Relaxed point defects in ThMg2Te4 (Pnma)

Each is one defect in a periodic cell, named by the atoms that it adds and removes. Nearby atoms may have rearranged, and its site needn't be the most stable one. Unless it was free, the lattice is the bulk crystal's, which may come from another functional.

Te in place of one Mg atom (Mg23Te49Th12, charge +2), relaxed in r2SCAN+rVV10:
84
Lattice="0 -12.7873 0 -12.9951 0 0 0 0 -14.8684" pbc="T T T"
Te -11.407 -9.563 -14.185
Te -11.413 -5.319 -14.204
Te -11.42 -1.105 -14.167
Te -7.78 -9.589 -13.806
Te -7.79 -5.335 -13.827
Te -7.775 -1.064 -13.812
Mg -1.181 -5.328 -13.385
Mg -1.156 -9.548 -13.308
Mg -1.17 -1.12 -13.302
Mg -5.738 -11.716 -13.092
Mg -5.725 -7.454 -13.09
Mg -5.72 -3.218 -13.101
Th -9.781 -11.72 -12.39
Th -9.813 -7.441 -12.37
Th -9.769 -3.211 -12.386
Te -3.822 -9.587 -12.244
Te -3.813 -5.339 -12.246
Te -3.834 -1.072 -12.249
Te -0.534 -11.728 -11.676
Te -0.479 -7.429 -11.639
Te -0.503 -3.237 -11.628
Te -6.969 -11.722 -10.626
Te -7.02 -7.453 -10.647
Te -6.985 -3.208 -10.641
Te -10.314 -9.595 -10.036
Te -10.318 -5.317 -10.007
Te -10.302 -1.068 -10.045
Th -3.333 -11.722 -9.887
Th -3.265 -7.46 -9.876
Th -3.278 -3.201 -9.881
Mg -12.211 -11.728 -9.205
Mg -12.211 -3.185 -9.157
Mg -12.216 -7.461 -9.148
Mg -7.627 -9.568 -8.948
Mg -7.617 -5.331 -8.94
Mg -7.621 -1.088 -8.947
Te -1.264 -9.612 -8.507
Te -1.264 -1.051 -8.507
Te -1.237 -5.332 -8.444
Te -4.867 -9.56 -8.062
Te -4.836 -5.337 -8.079
Te -4.864 -1.091 -8.054
Te -8.06 -11.719 -6.891
Te -8.096 -7.404 -6.827
Te -8.092 -3.253 -6.831
Te -11.65 -11.723 -6.392
Te -11.715 -7.516 -6.313
Te -11.715 -3.138 -6.308
Mg -5.324 -11.718 -6.006
Mg -5.325 -7.443 -5.965
Mg -5.319 -3.217 -5.966
Mg -0.829 -9.689 -5.741
Mg -0.767 -5.337 -5.66
Mg -0.832 -0.962 -5.744
Th -9.541 -9.586 -5.075
Th -9.533 -1.071 -5.079
Th -9.713 -5.329 -4.993
Te -2.712 -11.722 -4.784
Te -2.661 -7.493 -4.804
Te -2.655 -3.169 -4.81
Te -6.081 -9.594 -4.255
Te -6.078 -1.06 -4.258
Te -5.929 -5.329 -4.225
Te -12.401 -9.509 -3.298
Te -12.376 -1.156 -3.316
Te -12.521 -5.328 -3.168
Te -9.069 -11.72 -2.696
Te -9.192 -7.449 -2.641
Te -9.189 -3.205 -2.643
Th -3.334 -9.547 -2.467
Th -3.343 -1.118 -2.474
Th -3.148 -5.332 -2.445
Mg -7.304 -5.329 -1.785
Mg -7.29 -9.475 -1.715
Mg -7.29 -1.179 -1.723
Te -11.933 -11.731 -1.614
Mg -11.805 -7.42 -1.372
Mg -11.806 -3.233 -1.373
Te -5.228 -11.719 -1.034
Te -5.24 -7.423 -1.037
Te -5.246 -3.235 -1.04
Te -1.75 -11.734 -0.712
Te -1.619 -7.518 -0.65
Te -1.624 -3.139 -0.657

Te in place of one Th atom (Mg24Te49Th11, charge -2), relaxed in r2SCAN+rVV10:
84
Lattice="0 -12.7873 0 -12.9951 0 0 0 0 -14.8684" pbc="T T T"
Te -11.412 -9.622 -14.181
Te -11.347 -5.326 -14.191
Te -11.416 -1.031 -14.182
Te -7.668 -9.459 -13.909
Te -7.717 -5.327 -13.864
Te -7.67 -1.203 -13.914
Mg -1.143 -5.327 -13.358
Mg -1.197 -9.616 -13.306
Mg -1.196 -1.045 -13.304
Mg -5.715 -7.481 -13.161
Mg -5.717 -3.176 -13.162
Mg -5.961 -11.727 -13.146
Te -10.446 -11.732 -12.385
Th -9.646 -7.52 -12.445
Th -9.653 -3.133 -12.437
Te -3.89 -9.572 -12.255
Te -3.844 -5.327 -12.27
Te -3.888 -1.094 -12.253
Te -0.604 -7.458 -11.635
Te -0.593 -3.203 -11.631
Te -0.888 -11.723 -11.512
Te -6.944 -7.442 -10.607
Te -6.954 -3.213 -10.61
Te -6.732 -11.723 -10.528
Te -10.314 -9.598 -10.083
Te -10.315 -5.334 -10.106
Te -10.322 -1.054 -10.071
Th -3.377 -7.464 -9.898
Th -3.364 -3.191 -9.893
Th -3.54 -11.723 -9.815
Mg -12.272 -11.708 -9.276
Mg -12.242 -7.484 -9.24
Mg -12.245 -3.175 -9.229
Mg -7.657 -9.62 -8.968
Mg -7.659 -1.037 -8.968
Mg -7.695 -5.328 -8.905
Te -1.355 -9.577 -8.461
Te -1.309 -5.33 -8.498
Te -1.353 -1.079 -8.458
Te -4.941 -9.523 -7.961
Te -4.913 -5.325 -8.046
Te -4.942 -1.139 -7.964
Te -8.121 -11.723 -6.772
Te -8.122 -7.457 -6.773
Te -8.125 -3.204 -6.776
Te -11.728 -11.721 -6.422
Te -11.725 -7.465 -6.422
Te -11.733 -3.197 -6.412
Mg -5.345 -11.721 -5.932
Mg -5.323 -7.445 -5.938
Mg -5.323 -3.211 -5.939
Mg -0.771 -9.596 -5.692
Mg -0.792 -5.33 -5.731
Mg -0.774 -1.054 -5.69
Th -9.706 -9.596 -5
Th -9.721 -5.328 -5.028
Th -9.709 -1.064 -5.002
Te -2.662 -11.719 -4.796
Te -2.64 -7.472 -4.812
Te -2.64 -3.18 -4.813
Te -5.95 -9.581 -4.212
Te -5.899 -5.327 -4.229
Te -5.951 -1.074 -4.216
Te -12.454 -9.581 -3.21
Te -12.505 -5.332 -3.235
Te -12.454 -1.061 -3.209
Te -9.138 -7.438 -2.656
Te -9.142 -3.212 -2.659
Te -9.146 -11.72 -2.633
Th -3.042 -5.329 -2.453
Th -3.145 -9.59 -2.427
Th -3.144 -1.071 -2.429
Mg -7.203 -9.579 -1.76
Mg -7.19 -5.326 -1.787
Mg -7.205 -1.071 -1.765
Mg -11.785 -11.715 -1.465
Mg -11.771 -7.421 -1.508
Mg -11.777 -3.237 -1.524
Te -5.092 -7.403 -1.096
Te -5.093 -3.248 -1.101
Te -5.161 -11.72 -1.049
Te -1.564 -11.723 -0.638
Te -1.511 -7.486 -0.611
Te -1.504 -3.172 -0.611

Te in place of one Th atom (Mg24Te49Th11, charge -4), relaxed in r2SCAN+rVV10:
84
Lattice="0 -12.7873 0 -12.9951 0 0 0 0 -14.8684" pbc="T T T"
Te -11.394 -1.156 -14.571
Te -11.404 -9.561 -14.257
Te -11.342 -5.304 -14.202
Te -7.633 -1.252 -14.012
Te -7.722 -9.532 -13.89
Te -7.765 -5.318 -13.839
Mg -1.133 -9.523 -13.363
Mg -1.088 -5.273 -13.355
Mg -1.036 -0.998 -13.397
Mg -6.058 -11.811 -13.182
Mg -5.798 -7.489 -13.183
Mg -5.733 -3.186 -13.186
Th -9.752 -7.577 -12.479
Th -9.837 -2.983 -12.367
Te -3.879 -9.543 -12.287
Te -3.813 -5.284 -12.282
Te -3.804 -1.095 -12.281
Te -10.299 -0.093 -11.797
Te -0.45 -3.12 -11.653
Te -0.805 -11.652 -11.604
Te -0.612 -7.406 -11.613
Te -6.935 -7.424 -10.613
Te -6.981 -3.164 -10.641
Te -6.69 -11.718 -10.521
Te -10.309 -5.352 -10.113
Te -10.326 -9.502 -10.014
Th -3.482 -11.695 -9.88
Th -3.414 -7.446 -9.927
Th -3.325 -3.159 -9.913
Mg -12.131 -11.656 -9.388
Te -10.275 -1.255 -9.258
Mg -12.167 -7.509 -9.232
Mg -12.258 -3.379 -9.17
Mg -7.697 -9.599 -8.986
Mg -7.698 -5.284 -8.941
Mg -7.498 -1.036 -8.912
Te -1.371 -9.545 -8.501
Te -1.345 -5.318 -8.482
Te -1.299 -1.03 -8.532
Te -4.927 -5.29 -8.065
Te -4.956 -9.52 -7.987
Te -4.847 -1.122 -7.95
Te -8.14 -7.44 -6.777
Te -8.114 -11.684 -6.745
Te -8.114 -3.227 -6.728
Te -11.763 -11.63 -6.465
Te -11.76 -7.427 -6.402
Te -11.778 -3.255 -6.357
Mg -5.352 -7.433 -5.958
Mg -5.346 -11.675 -5.934
Mg -5.317 -3.229 -5.924
Mg -0.822 -0.997 -5.759
Mg -0.794 -9.578 -5.709
Mg -0.795 -5.346 -5.673
Th -9.799 -1.048 -5.071
Th -9.752 -9.572 -5.012
Th -9.73 -5.332 -5.002
Te -2.685 -11.685 -4.82
Te -2.672 -7.46 -4.838
Te -2.639 -3.184 -4.834
Te -5.943 -9.554 -4.199
Te -5.924 -5.337 -4.207
Te -5.895 -1.058 -4.243
Te -12.536 -1.005 -3.293
Te -12.506 -9.557 -3.217
Te -12.504 -5.395 -3.179
Te -9.164 -11.721 -2.705
Te -9.18 -7.449 -2.65
Te -9.178 -3.175 -2.719
Th -3.104 -5.324 -2.462
Th -3.161 -9.572 -2.422
Th -3.126 -1.068 -2.446
Mg -7.241 -9.569 -1.753
Mg -7.257 -5.304 -1.753
Mg -7.225 -1.072 -1.838
Mg -11.845 -3.21 -1.574
Mg -11.769 -11.657 -1.428
Mg -11.809 -7.504 -1.351
Te -5.13 -3.232 -1.151
Te -5.173 -11.717 -1.07
Te -5.166 -7.411 -1.101
Te -1.585 -11.696 -0.665
Te -1.615 -7.432 -0.615
Te -1.584 -3.194 -0.64

Te in place of one Th atom (Mg24Te49Th11, charge -1, atomic moments summing to 0.6 μB), relaxed in r2SCAN+rVV10:
84
Lattice="0 -12.7873 0 -12.9951 0 0 0 0 -14.8684" pbc="T T T"
Te -11.419 -9.605 -14.221
Te -11.357 -5.325 -14.197
Te -11.423 -1.046 -14.215
Te -7.705 -9.498 -13.872
Te -7.728 -5.329 -13.851
Te -7.71 -1.166 -13.88
Mg -1.198 -9.58 -13.371
Mg -1.154 -5.326 -13.359
Mg -1.2 -1.075 -13.36
Mg -5.936 -11.731 -13.138
Mg -5.723 -7.488 -13.143
Mg -5.727 -3.167 -13.145
Te -10.492 -11.73 -12.399
Th -9.671 -7.502 -12.436
Th -9.674 -3.153 -12.426
Te -3.847 -5.328 -12.26
Te -3.856 -9.605 -12.234
Te -3.855 -1.059 -12.235
Te -0.707 -11.718 -11.621
Te -0.59 -7.464 -11.643
Te -0.582 -3.196 -11.639
Te -6.95 -7.449 -10.605
Te -6.956 -3.205 -10.607
Te -6.716 -11.722 -10.523
Te -10.322 -9.613 -10.074
Te -10.307 -5.333 -10.093
Te -10.327 -1.04 -10.066
Th -3.36 -7.462 -9.886
Th -3.353 -3.193 -9.884
Th -3.506 -11.722 -9.814
Mg -12.285 -11.712 -9.197
Mg -12.243 -7.479 -9.234
Mg -12.243 -3.18 -9.225
Mg -7.652 -9.623 -8.958
Mg -7.65 -1.032 -8.956
Mg -7.674 -5.327 -8.899
Te -1.341 -9.596 -8.475
Te -1.296 -5.328 -8.505
Te -1.338 -1.057 -8.476
Te -4.924 -9.529 -7.971
Te -4.895 -5.326 -8.042
Te -4.921 -1.131 -7.972
Te -8.114 -11.725 -6.78
Te -8.117 -7.458 -6.783
Te -8.119 -3.202 -6.784
Te -11.72 -11.722 -6.387
Te -11.719 -7.472 -6.424
Te -11.726 -3.189 -6.414
Mg -5.346 -11.721 -5.926
Mg -5.325 -7.451 -5.934
Mg -5.324 -3.205 -5.934
Mg -0.767 -9.595 -5.689
Mg -0.793 -5.331 -5.737
Mg -0.772 -1.056 -5.69
Th -9.686 -9.596 -4.991
Th -9.714 -5.329 -5.025
Th -9.691 -1.064 -4.992
Te -2.666 -11.718 -4.798
Te -2.646 -7.473 -4.811
Te -2.646 -3.18 -4.812
Te -5.969 -9.583 -4.208
Te -5.911 -5.327 -4.225
Te -5.966 -1.072 -4.21
Te -12.512 -5.329 -3.255
Te -12.451 -9.573 -3.213
Te -12.456 -1.071 -3.212
Te -9.148 -11.721 -2.623
Te -9.139 -7.438 -2.645
Te -9.143 -3.214 -2.647
Th -3.082 -5.33 -2.455
Th -3.163 -9.596 -2.433
Th -3.162 -1.066 -2.435
Mg -7.202 -5.327 -1.779
Mg -7.22 -9.588 -1.743
Mg -7.221 -1.068 -1.749
Mg -11.789 -3.255 -1.55
Mg -11.798 -11.716 -1.498
Mg -11.782 -7.399 -1.539
Te -5.117 -7.42 -1.07
Te -5.119 -3.237 -1.075
Te -5.172 -11.722 -1.04
Te -1.57 -11.723 -0.65
Te -1.525 -7.475 -0.625
Te -1.519 -3.182 -0.624

Te in place of one Th atom (Mg24Te49Th11, charge -3, atomic moments summing to 0.6 μB), relaxed in r2SCAN+rVV10:
84
Lattice="0 -12.7873 0 -12.9951 0 0 0 0 -14.8684" pbc="T T T"
Te -11.443 -1.196 -14.461
Te -11.383 -9.563 -14.272
Te -11.366 -5.331 -14.186
Te -7.646 -1.152 -14.075
Te -7.704 -9.516 -13.889
Te -7.779 -5.284 -13.845
Mg -1.131 -5.316 -13.362
Mg -1.111 -1.043 -13.379
Mg -1.09 -9.584 -13.338
Mg -5.929 -11.727 -13.174
Mg -5.775 -7.491 -13.182
Mg -5.755 -3.181 -13.16
Th -9.757 -7.593 -12.48
Th -9.784 -3.07 -12.405
Te -3.846 -9.589 -12.282
Te -3.849 -5.304 -12.271
Te -3.834 -1.091 -12.279
Te -9.686 -0.058 -11.95
Te -0.664 -11.734 -11.604
Te -0.62 -7.438 -11.609
Te -0.528 -3.173 -11.649
Te -6.946 -7.427 -10.629
Te -7.022 -3.125 -10.634
Te -6.713 -11.736 -10.522
Te -10.322 -5.337 -10.116
Te -10.328 -9.508 -10.022
Th -3.414 -11.728 -9.881
Th -3.413 -7.462 -9.922
Th -3.34 -3.177 -9.89
Te -10.436 -1.123 -9.453
Mg -12.185 -11.554 -9.281
Mg -12.168 -7.501 -9.227
Mg -12.299 -3.387 -9.194
Mg -7.705 -9.589 -8.988
Mg -7.707 -5.287 -8.954
Mg -7.617 -1.027 -8.856
Te -1.364 -9.57 -8.483
Te -1.355 -5.344 -8.467
Te -1.331 -1.076 -8.494
Te -4.946 -5.305 -8.075
Te -4.949 -9.545 -8.022
Te -4.892 -1.113 -7.989
Te -8.139 -7.438 -6.787
Te -8.124 -3.196 -6.753
Te -8.129 -11.692 -6.749
Te -11.769 -11.654 -6.409
Te -11.761 -7.425 -6.395
Te -11.769 -3.215 -6.386
Mg -5.339 -11.674 -5.96
Mg -5.357 -7.437 -5.959
Mg -5.315 -3.223 -5.957
Mg -0.795 -9.566 -5.682
Mg -0.796 -5.332 -5.665
Mg -0.815 -1.015 -5.718
Th -9.75 -9.563 -5.002
Th -9.723 -5.321 -5.011
Th -9.788 -1.047 -5.034
Te -2.679 -11.686 -4.816
Te -2.68 -7.452 -4.829
Te -2.648 -3.184 -4.823
Te -5.884 -1.054 -4.273
Te -5.95 -9.56 -4.215
Te -5.946 -5.32 -4.227
Te -12.509 -9.57 -3.2
Te -12.497 -5.379 -3.187
Te -12.527 -1.025 -3.242
Te -9.175 -11.705 -2.682
Te -9.179 -7.434 -2.652
Te -9.178 -3.174 -2.702
Th -3.133 -5.315 -2.455
Th -3.153 -9.568 -2.426
Th -3.129 -1.059 -2.444
Mg -7.24 -1.029 -1.914
Mg -7.245 -9.552 -1.763
Mg -7.255 -5.297 -1.767
Mg -11.842 -3.228 -1.533
Mg -11.777 -11.684 -1.39
Mg -11.821 -7.504 -1.362
Te -5.168 -11.703 -1.091
Te -5.178 -7.4 -1.105
Te -5.166 -3.194 -1.123
Te -1.587 -11.707 -0.641
Te -1.625 -7.434 -0.614
Te -1.605 -3.206 -0.63

Mg in place of one Te atom (Mg25Te47Th12, charge +2), loosely relaxed in r2SCAN+rVV10:
84
Lattice="0 -12.7873 0 -12.9951 0 0 0 0 -14.8684" pbc="T T T"
Te -11.397 -9.536 -14.278
Te -11.387 -1.106 -14.292
Te -11.383 -5.343 -14.227
Te -7.77 -5.321 -13.806
Te -7.786 -9.674 -13.744
Te -7.79 -0.989 -13.736
Mg -1.191 -9.604 -13.427
Mg -1.147 -5.332 -13.369
Mg -1.165 -1.069 -13.42
Mg -5.698 -11.738 -13.169
Mg -5.706 -7.436 -13.128
Mg -5.717 -3.213 -13.107
Th -9.959 -11.72 -12.533
Th -9.773 -7.456 -12.455
Th -9.819 -3.199 -12.438
Te -3.861 -9.637 -12.224
Te -3.821 -5.315 -12.241
Te -3.827 -1.044 -12.22
Te -0.374 -11.724 -11.715
Te -0.559 -7.5 -11.674
Te -0.48 -3.175 -11.67
Te -6.979 -7.503 -10.642
Te -7.031 -3.144 -10.64
Mg -6.631 -11.717 -10.262
Te -10.264 -9.638 -10.117
Te -10.302 -5.342 -10.083
Te -10.261 -0.995 -10.107
Th -3.083 -11.724 -9.916
Th -3.333 -7.454 -9.895
Th -3.28 -3.205 -9.892
Mg -12.195 -11.717 -9.165
Mg -12.223 -7.441 -9.22
Mg -12.203 -3.223 -9.191
Mg -7.634 -5.327 -8.958
Mg -7.854 -9.305 -8.67
Mg -7.848 -1.339 -8.665
Te -1.265 -9.562 -8.46
Te -1.269 -5.336 -8.498
Te -1.25 -1.091 -8.462
Te -4.97 -9.728 -8.231
Te -4.952 -0.952 -8.233
Te -4.888 -5.309 -8.067
Te -8.067 -11.723 -6.937
Te -8.09 -7.365 -6.704
Te -8.099 -3.287 -6.703
Te -11.686 -11.72 -6.376
Te -11.703 -7.477 -6.402
Te -11.71 -3.184 -6.385
Mg -5.318 -11.723 -5.957
Mg -5.318 -7.433 -5.909
Mg -5.317 -3.205 -5.915
Mg -0.753 -9.595 -5.655
Mg -0.787 -5.332 -5.704
Mg -0.754 -1.056 -5.65
Th -9.671 -9.59 -4.958
Th -9.669 -1.067 -4.956
Th -9.793 -5.332 -4.914
Te -2.67 -11.722 -4.812
Te -2.668 -7.475 -4.826
Te -2.663 -3.177 -4.819
Te -6.019 -9.59 -4.264
Te -6.022 -1.062 -4.26
Te -5.925 -5.318 -4.181
Te -12.461 -9.577 -3.208
Te -12.557 -5.328 -3.2
Te -12.459 -1.071 -3.204
Te -9.15 -11.717 -2.621
Te -9.178 -7.455 -2.596
Te -9.177 -3.197 -2.598
Th -3.202 -9.592 -2.46
Th -3.199 -1.067 -2.454
Th -3.189 -5.329 -2.447
Mg -7.264 -5.326 -1.753
Mg -7.252 -9.586 -1.739
Mg -7.251 -1.066 -1.731
Mg -11.839 -11.713 -1.518
Mg -11.861 -7.442 -1.49
Mg -11.856 -3.217 -1.493
Te -5.217 -11.72 -1.073
Te -5.234 -7.48 -1.043
Te -5.229 -3.168 -1.037
Te -1.608 -11.721 -0.651
Te -1.643 -7.468 -0.638
Te -1.631 -3.198 -0.627

Mg in place of one Te atom (Mg25Te47Th12, charge +4), relaxed in r2SCAN+rVV10:
84
Lattice="0 -12.7873 0 -12.9951 0 0 0 0 -14.8684" pbc="T T T"
Te -11.429 -9.541 -14.26
Te -11.426 -1.114 -14.261
Te -11.388 -5.329 -14.235
Te -7.741 -5.332 -13.872
Te -7.769 -9.669 -13.764
Te -7.766 -0.988 -13.759
Mg -1.196 -9.571 -13.347
Mg -1.11 -5.328 -13.313
Mg -1.194 -1.092 -13.348
Mg -5.634 -7.45 -13.193
Mg -5.633 -3.213 -13.185
Mg -5.726 -11.723 -13.1
Th -9.938 -11.722 -12.519
Th -9.758 -7.439 -12.499
Th -9.759 -3.218 -12.502
Te -3.776 -5.33 -12.264
Te -3.858 -9.636 -12.186
Te -3.855 -1.028 -12.183
Te -0.453 -11.725 -11.679
Te -0.541 -7.48 -11.607
Te -0.533 -3.181 -11.606
Te -6.935 -7.299 -10.766
Te -6.941 -3.357 -10.764
Te -7.135 -11.719 -10.419
Te -10.354 -9.525 -10.085
Te -10.308 -5.331 -10.112
Te -10.348 -1.138 -10.09
Th -3.313 -7.447 -9.871
Th -3.302 -3.207 -9.87
Th -3.204 -11.72 -9.845
Mg -12.238 -7.361 -9.15
Mg -12.442 -11.716 -9.134
Mg -7.43 -9.252 -9.061
Mg -12.235 -3.292 -9.144
Mg -7.417 -1.398 -9.065
Mg -7.695 -5.327 -8.888
Mg -9.312 -11.727 -8.773
Te -1.227 -9.599 -8.386
Te -1.306 -5.329 -8.427
Te -1.218 -1.055 -8.385
Te -4.901 -5.326 -8.07
Te -4.846 -9.627 -8.015
Te -4.836 -1.032 -8.013
Te -8.155 -7.483 -6.868
Te -8.157 -3.162 -6.87
Te -10.862 -11.722 -6.557
Te -11.696 -7.445 -6.342
Te -11.696 -3.214 -6.336
Mg -5.429 -7.465 -5.952
Mg -5.429 -3.19 -5.953
Mg -5.107 -11.721 -5.907
Mg -0.864 -9.296 -5.622
Mg -0.791 -5.331 -5.634
Mg -0.863 -1.361 -5.618
Th -9.666 -5.329 -4.969
Te -2.564 -11.721 -4.753
Th -9.614 -9.434 -4.736
Te -2.808 -7.438 -4.743
Te -2.806 -3.22 -4.744
Th -9.609 -1.218 -4.739
Te -6.296 -9.679 -4.394
Te -6.28 -0.978 -4.384
Te -6.11 -5.326 -4.268
Te -12.493 -9.644 -3.258
Te -12.483 -1.006 -3.259
Te -12.483 -5.325 -3.2
Te -9.206 -11.719 -2.518
Te -9.175 -7.39 -2.476
Te -9.17 -3.261 -2.477
Th -3.147 -9.609 -2.385
Th -3.253 -5.329 -2.386
Th -3.157 -1.049 -2.388
Mg -7.235 -5.326 -1.753
Mg -7.251 -9.656 -1.723
Mg -7.251 -0.998 -1.718
Mg -11.899 -7.469 -1.509
Mg -11.897 -3.181 -1.511
Mg -11.863 -11.72 -1.443
Te -5.199 -11.719 -1.062
Te -5.257 -7.535 -1.123
Te -5.254 -3.12 -1.113
Te -1.597 -11.727 -0.579
Te -1.638 -7.457 -0.61
Te -1.636 -3.199 -0.614

Mg in place of one Te atom (Mg25Te47Th12, charge +3, atomic moments summing to 0.5 μB), loosely relaxed in r2SCAN+rVV10:
84
Lattice="0 -12.7873 0 -12.9951 0 0 0 0 -14.8684" pbc="T T T"
Te -11.421 -9.55 -14.251
Te -11.418 -1.108 -14.256
Te -11.382 -5.329 -14.229
Te -7.721 -5.329 -13.863
Te -7.758 -9.683 -13.756
Te -7.759 -0.979 -13.756
Mg -1.189 -9.589 -13.347
Mg -1.107 -5.331 -13.313
Mg -1.188 -1.074 -13.35
Mg -5.623 -7.449 -13.208
Mg -5.621 -3.214 -13.202
Mg -5.723 -11.725 -13.106
Th -9.928 -11.722 -12.51
Th -9.738 -7.435 -12.51
Th -9.742 -3.225 -12.513
Te -3.771 -5.333 -12.276
Te -3.857 -9.643 -12.195
Te -3.853 -1.022 -12.194
Te -0.448 -11.727 -11.661
Te -0.564 -7.49 -11.607
Te -0.559 -3.173 -11.601
Te -6.914 -7.292 -10.786
Te -6.919 -3.364 -10.779
Te -7.133 -11.726 -10.411
Te -10.355 -9.521 -10.097
Te -10.294 -5.333 -10.136
Te -10.347 -1.146 -10.1
Th -3.331 -7.446 -9.865
Th -3.326 -3.208 -9.865
Th -3.213 -11.72 -9.832
Mg -12.241 -7.353 -9.17
Mg -12.232 -3.3 -9.154
Mg -12.445 -11.716 -9.094
Mg -7.442 -9.231 -9.058
Mg -7.436 -1.429 -9.044
Mg -7.697 -5.328 -8.888
Mg -9.316 -11.727 -8.773
Te -1.319 -5.325 -8.453
Te -1.239 -9.595 -8.393
Te -1.226 -1.067 -8.394
Te -4.911 -5.327 -8.068
Te -4.844 -9.623 -8.003
Te -4.836 -1.035 -8.001
Te -8.149 -7.465 -6.909
Te -8.164 -3.2 -6.873
Te -10.829 -11.711 -6.54
Te -11.72 -7.424 -6.401
Te -11.692 -3.236 -6.359
Mg -5.116 -11.717 -5.888
Mg -5.449 -7.454 -5.946
Mg -5.451 -3.198 -5.945
Mg -0.757 -5.328 -5.663
Mg -0.844 -9.267 -5.634
Mg -0.841 -1.391 -5.631
Th -9.674 -5.42 -4.873
Te -2.552 -11.721 -4.767
Te -2.805 -7.424 -4.765
Te -2.808 -3.227 -4.762
Th -9.635 -9.3 -4.735
Th -9.623 -1.271 -4.74
Te -6.277 -9.648 -4.377
Te -6.278 -0.998 -4.376
Te -6.104 -5.326 -4.252
Te -12.514 -9.628 -3.252
Te -12.492 -1.016 -3.261
Te -12.522 -5.328 -3.185
Te -9.211 -11.71 -2.57
Th -3.16 -9.595 -2.407
Th -3.228 -5.329 -2.388
Te -9.16 -3.252 -2.414
Th -3.166 -1.057 -2.403
Te -9.155 -7.398 -2.342
Mg -7.254 -5.323 -1.752
Mg -7.279 -9.667 -1.729
Mg -7.283 -0.981 -1.729
Mg -11.842 -11.717 -1.469
Mg -11.901 -7.47 -1.5
Mg -11.899 -3.182 -1.507
Te -5.189 -11.716 -1.071
Te -5.252 -7.527 -1.126
Te -5.251 -3.122 -1.121
Te -1.588 -11.723 -0.591
Te -1.637 -7.469 -0.592
Te -1.638 -3.19 -0.594

Mg in place of one Th atom (Mg25Te48Th11, charge -2), relaxed in r2SCAN+rVV10:
84
Lattice="0 -12.7873 0 -12.9951 0 0 0 0 -14.8684" pbc="T T T"
Te -11.393 -9.617 -14.244
Te -11.373 -5.326 -14.193
Te -11.396 -1.036 -14.243
Te -7.711 -9.528 -13.857
Te -7.715 -1.127 -13.859
Te -7.753 -5.327 -13.826
Mg -1.16 -9.562 -13.392
Mg -1.16 -1.097 -13.39
Mg -1.148 -5.33 -13.342
Mg -5.901 -11.724 -13.129
Mg -5.754 -7.51 -13.142
Mg -5.757 -3.146 -13.142
Th -9.724 -7.552 -12.459
Th -9.727 -3.101 -12.456
Te -3.849 -5.33 -12.253
Mg -10.904 -11.72 -12.241
Te -3.832 -9.586 -12.247
Te -3.83 -1.079 -12.248
Te -0.693 -11.722 -11.636
Te -0.569 -7.471 -11.629
Te -0.565 -3.191 -11.629
Te -6.97 -7.46 -10.61
Te -6.972 -3.199 -10.61
Te -6.662 -11.725 -10.507
Te -10.313 -9.675 -10.115
Te -10.305 -5.329 -10.111
Te -10.312 -0.982 -10.116
Th -3.344 -7.457 -9.884
Th -3.341 -3.198 -9.884
Th -3.463 -11.722 -9.834
Mg -12.272 -11.72 -9.189
Mg -12.163 -7.512 -9.236
Mg -12.159 -3.142 -9.235
Mg -7.66 -9.631 -8.966
Mg -7.659 -1.03 -8.965
Mg -7.678 -5.33 -8.921
Te -1.32 -9.599 -8.477
Te -1.284 -5.329 -8.497
Te -1.317 -1.057 -8.478
Te -4.904 -9.53 -7.977
Te -4.9 -5.327 -8.046
Te -4.901 -1.128 -7.977
Te -8.12 -11.723 -6.785
Te -8.132 -7.462 -6.79
Te -8.133 -3.196 -6.79
Te -11.722 -11.721 -6.386
Te -11.727 -7.461 -6.406
Te -11.729 -3.196 -6.405
Mg -5.354 -11.721 -5.933
Mg -5.343 -7.45 -5.937
Mg -5.344 -3.204 -5.938
Mg -0.777 -9.594 -5.683
Mg -0.773 -5.328 -5.699
Mg -0.778 -1.06 -5.684
Th -9.699 -9.591 -4.988
Th -9.71 -5.329 -5.004
Th -9.702 -1.068 -4.988
Te -2.683 -11.718 -4.798
Te -2.666 -7.463 -4.81
Te -2.667 -3.19 -4.811
Te -5.986 -9.584 -4.21
Te -5.977 -5.326 -4.23
Te -5.984 -1.07 -4.21
Te -12.477 -9.587 -3.215
Te -12.484 -5.324 -3.205
Te -12.481 -1.06 -3.215
Te -9.16 -11.72 -2.637
Te -9.175 -7.449 -2.636
Te -9.176 -3.201 -2.637
Th -3.143 -5.329 -2.452
Th -3.181 -9.587 -2.429
Th -3.18 -1.07 -2.431
Mg -7.255 -5.326 -1.756
Mg -7.253 -9.577 -1.736
Mg -7.253 -1.076 -1.738
Mg -11.796 -11.719 -1.454
Mg -11.823 -7.463 -1.457
Mg -11.824 -3.185 -1.458
Te -5.194 -11.72 -1.051
Te -5.173 -7.425 -1.082
Te -5.173 -3.229 -1.082
Te -1.591 -11.721 -0.654
Te -1.584 -7.45 -0.633
Te -1.584 -3.207 -0.634
